Relaxed point defects in Y5PdGe2 (Cmcm)

Each is one defect in a periodic cell, named by the atoms that it adds and removes. Nearby atoms may have rearranged, and its site needn't be the most stable one. Unless it was free, the lattice is the bulk crystal's, which may come from another functional.

One interstitial N atom (Ge12NPd6Y30), relaxed in r2SCAN with the lattice free:
49
Lattice="-7.5198 4.1059 6.4675 0 -8.2117 -12.935 0 -16.4776 -6.4321" pbc="T T T"
Y 0 -22.55 -17.739
Pd 0 -13.121 -14.759
Pd 0 -21.375 -14.589
Y 0 -18.61 -14.493
Ge -2.927 -18.065 -14.505
Y -1.769 -15.402 -14.454
Y -2.597 -20.521 -12.865
Y -4.922 -16.533 -12.899
Y -2.434 -12.341 -12.9
Ge -4.592 -18.988 -11.259
Ge -2.961 -14.846 -11.296
Y -1.769 -9.28 -11.346
Y -1.708 -17.466 -11.141
Y 0 -14.449 -11.035
Pd 0 -11.561 -11.041
Y -2.713 -12.302 -9.662
Y -4.807 -8.274 -9.671
Y -4.892 -16.474 -9.648
N 0 -16.474 -9.648
Y -1.708 -15.481 -8.156
Pd 0 -13.124 -8.183
Y 0 -10.39 -8.076
Ge -4.592 -13.959 -8.037
Y -5.75 -11.296 -7.987
Ge -2.948 -9.833 -7.962
Y -1.795 -7.158 -8.002
Ge -4.558 -5.73 -8.037
Y -4.922 -16.415 -6.398
Y -2.597 -12.427 -6.432
Y -5.086 -8.235 -6.432
Y -1.795 -9.313 -4.863
Ge -2.948 -6.637 -4.903
Y -5.75 -5.174 -4.878
Ge -2.927 -14.882 -4.792
Ge -4.559 -10.74 -4.828
Y 0 -6.081 -4.789
Y -5.811 -13.36 -4.674
Pd 0 -11.572 -4.708
Pd 0 -3.346 -4.682
Y -2.627 -12.368 -3.181
Y -4.807 -8.196 -3.194
Y -2.713 -4.168 -3.203
Y 0 -2.021 -1.83
Y -5.811 -11.376 -1.688
Ge -2.961 -1.624 -1.569
Ge -4.572 -5.727 -1.495
Y -5.724 -3.052 -1.534
Y -5.724 -5.207 1.604
Ge -4.572 -2.531 1.565
